Relaxed structures: P4/mmm MnAl(001) on Fm-3m TiN(100)

5 cells of MnAl(001) on 4 of TiN(100), with [2-10] along [011]; the film is strained by −4.1% and −4.1% in the plane and +4.5% along its normal. The learned potential PET-MAD placed the film on the substrate, for up to three pairs of terminations. DFT then relaxed up to 6 Å on each side of the interface, with the rest of the substrate held and the rest of the film rigid, and the same atoms of each slab alone.

The interface (20 Al, 20 Mn, 24 N and 24 Ti atoms), relaxed in r2SCAN+rVV10:
88
Lattice="5.9858 0 0 0 5.9858 0 0 0 40.32" pbc="T T F"
N 0.001 0 7.433
N 2.994 0 7.433
N 0.001 2.993 7.433
N 2.994 2.993 7.433
Ti 1.496 1.494 7.615
Ti 4.489 1.494 7.615
Ti 1.496 4.487 7.615
Ti 4.489 4.487 7.615
N 1.496 1.495 9.596
N 4.489 1.495 9.596
Ti 2.991 2.991 9.616
Ti 5.984 2.991 9.616
N 1.496 4.488 9.596
N 4.489 4.488 9.596
Ti 2.991 5.984 9.616
Ti 5.984 5.984 9.616
Ti 1.494 1.496 11.696
Ti 4.487 1.496 11.696
N -0.001 2.992 11.726
N 2.992 2.992 11.726
Ti 1.494 4.489 11.696
Ti 4.487 4.489 11.696
N -0.001 5.984 11.726
N 2.992 5.984 11.726
Ti 0.007 0.012 13.849
N 1.494 1.496 13.808
N 4.487 1.496 13.813
Ti 2.982 2.979 13.849
Ti 5.971 3.001 13.849
N 1.495 4.489 13.805
N 4.487 4.489 13.808
Ti 3.004 5.976 13.849
N 5.985 0 15.94
Ti 1.494 1.496 15.923
Ti 4.487 1.496 15.936
N 2.99 2.991 15.94
N 5.983 2.993 15.94
Ti 1.494 4.489 15.929
Ti 4.487 4.489 15.923
N 2.992 5.984 15.94
Ti 0.077 0.077 17.988
Ti 2.912 2.914 17.987
Ti 5.905 3.072 17.988
Ti 3.069 5.906 17.988
N 1.495 1.496 18.128
N 4.487 1.496 18.078
N 1.494 4.488 18.057
N 4.487 4.489 18.128
Mn 4.489 1.496 20.129
Mn 1.999 0.324 20.392
Mn 0.995 2.676 20.391
Mn 3.315 3.991 20.389
Mn 5.667 4.995 20.394
Al 0.273 0.897 22.204
Al 2.721 2.103 22.203
Al 5.093 3.268 22.203
Al 1.498 4.492 22.219
Al 3.887 5.716 22.204
Mn 2.095 0.305 24.064
Mn 4.49 1.5 24.081
Mn 0.899 2.694 24.064
Mn 3.296 3.894 24.065
Mn 5.685 5.09 24.064
Al 0.3 0.901 25.915
Al 2.694 2.098 25.915
Al 5.089 3.295 25.915
Al 1.497 4.492 25.915
Al 3.891 5.689 25.915
Mn 2.096 0.302 27.754
Mn 4.49 1.499 27.754
Mn 0.898 2.697 27.754
Mn 3.293 3.894 27.754
Mn 5.687 5.091 27.754
Al 0.3 0.901 29.593
Al 2.694 2.098 29.593
Al 5.089 3.295 29.593
Al 1.497 4.492 29.593
Al 3.891 5.689 29.593
Mn 2.096 0.302 31.431
Mn 4.49 1.499 31.431
Mn 0.898 2.697 31.431
Mn 3.293 3.894 31.431
Mn 5.687 5.091 31.431
Al 0.3 0.901 33.27
Al 2.694 2.098 33.27
Al 5.089 3.295 33.27
Al 1.497 4.492 33.27
Al 3.891 5.689 33.27

The strained slab of P4/mmm MnAl(001) alone (20 Al and 20 Mn atoms), relaxed in r2SCAN+rVV10:
40
Lattice="5.9858 0 0 0 5.9858 0 0 0 25.92" pbc="T T F"
Mn 2.099 0.3 6.524
Mn 4.494 1.497 6.524
Mn 0.902 2.695 6.524
Mn 3.297 3.892 6.524
Mn 5.691 5.089 6.524
Al 0.304 0.899 8.363
Al 2.698 2.096 8.363
Al 5.092 3.293 8.363
Al 1.501 4.49 8.363
Al 3.895 5.688 8.363
Mn 2.099 0.3 10.202
Mn 4.494 1.497 10.202
Mn 0.902 2.695 10.202
Mn 3.297 3.892 10.202
Mn 5.691 5.089 10.202
Al 0.304 0.899 12.041
Al 2.698 2.096 12.041
Al 5.092 3.293 12.041
Al 1.501 4.49 12.041
Al 3.895 5.688 12.041
Mn 2.099 0.3 13.879
Mn 4.494 1.497 13.879
Mn 0.902 2.695 13.879
Mn 3.297 3.892 13.879
Mn 5.691 5.089 13.879
Al 0.304 0.899 15.718
Al 2.698 2.096 15.718
Al 5.092 3.293 15.718
Al 1.501 4.49 15.718
Al 3.895 5.688 15.718
Mn 2.099 0.3 17.557
Mn 4.494 1.497 17.557
Mn 0.902 2.695 17.557
Mn 3.297 3.892 17.557
Mn 5.691 5.089 17.557
Al 0.304 0.899 19.396
Al 2.698 2.096 19.396
Al 5.092 3.293 19.396
Al 1.501 4.49 19.396
Al 3.895 5.688 19.396
